Relaxed structures: PtSSe on PtSTe

In the stack, the two sheets are strained by up to about 3% to share a cell.

The stack (Pt25S25Se13Te12), relaxed in r2SCAN+rVV10:
75
Lattice="13.0067 0 0 -6.5034 11.2642 0 0 0 22.9328" pbc="T T F"
S 2.167 0 7
S 8.671 -0.001 7
S -1.084 1.877 7
S 5.42 1.877 7
S 2.167 3.756 6.999
S 8.672 3.756 7
S -1.084 5.633 6.999
S 5.418 5.632 7
S -4.334 7.509 7
S 2.168 7.508 6.999
S -1.082 9.387 6.999
S 5.42 9.387 7
Pt 0 0 8.207
Pt 6.504 0 8.209
Pt 3.252 1.878 8.21
Pt 9.755 1.878 8.211
Pt 0 3.755 8.21
Pt 6.503 3.755 8.211
Pt -3.252 5.632 8.208
Pt 3.252 5.632 8.208
Pt 0 7.51 8.21
Pt 6.503 7.509 8.209
Pt -3.251 9.387 8.209
Pt 3.252 9.387 8.209
Te -5.417 9.387 9.647
Te 4.336 0.004 9.652
Te 1.08 1.88 9.65
Te 7.586 1.877 9.658
Te -2.169 3.755 9.656
Te 4.334 3.757 9.656
Te 1.083 5.633 9.657
Te 7.591 5.631 9.655
Te -2.164 7.511 9.654
Te 4.336 7.506 9.654
Te 1.084 9.385 9.657
Te 4.333 11.26 9.651
Se 11.317 0.752 13.358
Se 1.816 1.613 13.36
Se 5.315 2.479 13.352
Se 8.814 3.348 13.352
Se -0.689 4.214 13.352
Se 2.813 5.08 13.352
Se 6.31 5.946 13.355
Se -3.195 6.81 13.355
Se 0.309 7.679 13.351
Se 3.81 8.55 13.356
Se 7.311 9.412 13.363
Se -2.191 10.274 13.357
Se 1.31 11.147 13.352
Pt 0.311 0.171 14.71
Pt 3.812 1.036 14.709
Pt 7.314 1.903 14.708
Pt 10.815 2.77 14.708
Pt 1.31 3.637 14.708
Pt 4.812 4.503 14.707
Pt 8.314 5.369 14.709
Pt -1.19 6.235 14.707
Pt 2.311 7.102 14.707
Pt 5.813 7.968 14.71
Pt -3.692 8.834 14.71
Pt -0.19 9.701 14.707
Pt 3.311 10.567 14.708
S 5.814 0.458 15.933
S 9.315 1.326 15.933
S -0.19 2.192 15.933
S 3.313 3.057 15.932
S 6.812 3.924 15.934
S -2.693 4.792 15.934
S 0.81 5.658 15.932
S 4.311 6.523 15.933
S 7.812 7.39 15.932
S -1.69 8.257 15.933
S 1.812 9.124 15.932
S 5.312 9.991 15.933
S -4.192 10.857 15.933
